Relaxed surfaces of Mg3CdTe4 (P-4m2)

Miller indices refer to the conventional cell with roughly a = 4.6 Å, c = 13.0 Å. A slab's termination, or an adsorbate's site, needn't be the most stable one. Unless it was free, the lattice is the bulk crystal's, which may come from another functional.

A (001) slab with Cd2Te4 beyond the crystal's formula (4 Cd, 6 Mg and 12 Te atoms), relaxed in r2SCAN+rVV10:
22
Lattice="6.4644 0 0 0 6.4644 0 0 0 30.5873" pbc="T T F"
Te 5.474 2.241 7.219
Te 0.991 4.223 7.219
Cd 0 0 8.821
Cd 3.232 3.232 8.821
Te 1.698 1.534 10.503
Te 4.766 4.931 10.503
Mg 0 3.232 11.972
Mg 3.232 0 12.203
Te 4.886 1.654 13.689
Te 1.578 4.811 13.689
Mg 0 0 15.294
Mg 3.232 3.232 15.294
Te 1.578 1.654 16.898
Te 4.886 4.811 16.898
Mg 3.232 0 18.384
Mg 0 3.232 18.615
Te 4.766 1.534 20.085
Te 1.698 4.931 20.085
Cd 0 0 21.766
Cd 3.232 3.232 21.766
Te 0.991 2.241 23.369
Te 5.474 4.223 23.369

A (001) slab with Cd2Te6 beyond the crystal's formula (4 Cd, 6 Mg and 14 Te atoms), relaxed in r2SCAN+rVV10:
24
Lattice="6.4644 0 0 0 6.4644 0 0 0 36.9644" pbc="T T F"
Te 6.33 3.232 8.956
Te 4.655 1.558 10.359
Te 1.54 4.907 10.359
Cd 6.33 0 12.023
Cd 3.098 3.232 12.023
Te 1.491 1.607 13.687
Te 4.704 4.858 13.687
Mg 3.098 0 15.292
Mg 6.33 3.232 15.264
Te 4.718 1.621 16.879
Te 1.477 4.843 16.879
Mg 6.33 0 18.482
Mg 3.098 3.232 18.482
Te 1.477 1.621 20.085
Te 4.718 4.843 20.085
Mg 3.098 0 21.672
Mg 6.33 3.232 21.701
Te 4.704 1.607 23.277
Te 1.491 4.858 23.277
Cd 6.33 0 24.941
Cd 3.098 3.232 24.941
Te 1.54 1.558 26.605
Te 4.655 4.907 26.605
Te 6.33 3.232 28.009

A (001) slab with Mg4Te4 beyond the crystal's formula (2 Cd, 10 Mg and 12 Te atoms), relaxed in r2SCAN+rVV10:
24
Lattice="6.4644 0 0 0 6.4644 0 0 0 33.6796" pbc="T T F"
Te 4.982 1.75 8.791
Te 1.482 4.715 8.791
Mg 3.232 0 9.726
Mg 0 0 10.298
Mg 3.232 3.232 10.298
Te 1.683 1.549 11.995
Te 4.781 4.915 11.995
Mg 0 3.232 13.492
Mg 3.232 0 13.696
Te 4.883 1.651 15.181
Te 1.581 4.814 15.181
Cd 0 0 16.84
Cd 3.232 3.232 16.84
Te 1.581 1.651 18.499
Te 4.883 4.814 18.499
Mg 3.232 0 19.984
Mg 0 3.232 20.188
Te 4.781 1.549 21.685
Te 1.683 4.915 21.685
Mg 0 0 23.382
Mg 3.232 3.232 23.382
Mg 3.232 0 23.953
Te 1.482 1.75 24.889
Te 4.982 4.715 24.889

A (001) slab with Mg6Te10 beyond the crystal's formula (2 Cd, 12 Mg and 18 Te atoms), relaxed in r2SCAN+rVV10:
32
Lattice="6.4644 0 0 0 6.4644 0 0 0 43.4818" pbc="T T F"
Te 6.365 0.004 9.088
Te 1.581 1.685 10.485
Te 4.681 4.785 10.481
Mg 3.131 0.002 12.081
Mg 6.362 3.235 12.081
Te 4.733 1.632 13.682
Te 1.53 4.834 13.681
Mg 6.364 0.001 15.264
Mg 3.13 3.233 15.306
Te 1.507 1.608 16.89
Te 4.755 4.856 16.889
Mg 6.363 3.232 18.492
Mg 3.131 6.463 18.492
Te 4.747 1.616 20.084
Te 1.516 4.847 20.084
Cd 6.364 0 21.741
Cd 3.132 3.232 21.741
Te 1.516 1.618 23.398
Te 4.747 4.849 23.398
Mg 3.131 0.001 24.989
Mg 6.363 3.233 24.989
Te 4.755 1.609 26.593
Te 1.507 4.856 26.592
Mg 3.13 3.232 28.175
Mg 6.364 6.464 28.217
Te 1.53 1.63 29.801
Te 4.733 4.832 29.8
Mg 6.362 3.229 31.401
Mg 3.131 6.463 31.401
Te 4.681 1.679 33.001
Te 1.581 4.779 32.996
Te 6.365 6.46 34.394

A (001) slab with Mg2Te6 beyond the crystal's formula (2 Cd, 8 Mg and 14 Te atoms), relaxed in r2SCAN+rVV10:
24
Lattice="6.4644 0 0 0 6.4644 0 0 0 36.8561" pbc="T T F"
Te 6.33 3.232 8.977
Te 4.647 1.55 10.375
Te 1.548 4.915 10.375
Mg 6.33 0 11.973
Mg 3.098 3.232 11.973
Te 1.498 1.599 13.574
Te 4.697 4.865 13.574
Mg 3.098 0 15.2
Mg 6.33 3.232 15.154
Te 4.722 1.624 16.769
Te 1.473 4.84 16.769
Cd 6.33 0 18.428
Cd 3.098 3.232 18.428
Te 1.473 1.624 20.087
Te 4.722 4.84 20.087
Mg 3.098 0 21.656
Mg 6.33 3.232 21.702
Te 4.697 1.599 23.282
Te 1.498 4.865 23.282
Mg 6.33 0 24.883
Mg 3.098 3.232 24.883
Te 1.548 1.55 26.481
Te 4.647 4.915 26.481
Te 6.33 3.232 27.879

A (112) slab (4 Cd, 12 Mg and 16 Te atoms), relaxed in r2SCAN+rVV10 with the first 14 atoms held:
32
Lattice="6.4644 0 0 0 14.4242 0 0 0 27.3919" pbc="T T F"
Cd 0 2.866 11.534
Mg 3.232 10.078 11.534
Te 4.848 0.661 12.236
Te 1.616 7.922 12.26
Mg 3.232 5.767 12.988
Mg 0 12.941 12.969
Te 1.616 3.623 13.721
Te 4.848 10.786 13.696
Cd 3.232 1.418 14.423
Mg 0 8.63 14.423
Te 4.848 6.473 15.15
Te 1.616 13.637 15.125
Mg 0 4.318 15.877
Mg 3.232 11.493 15.858
Te 4.641 13.53 7.883
Mg 5.798 11.422 9.119
Te 1.69 2.277 9.348
Te 4.52 9.097 9.284
Mg 6.447 0.26 9.47
Mg 3.176 0.087 10.019
Mg 5.977 7.214 10.625
Te 1.496 12.269 10.718
Te 4.653 4.889 10.775
Te 4.84 2.124 16.63
Te 1.464 9.489 16.632
Mg 2.738 7.119 16.795
Cd 6.402 14.255 17.338
Te 5.012 11.904 18.027
Mg 2.655 2.843 18.147
Te 1.361 5.187 18.146
Cd 3.176 13.599 18.858
Te 1.338 0.912 19.617
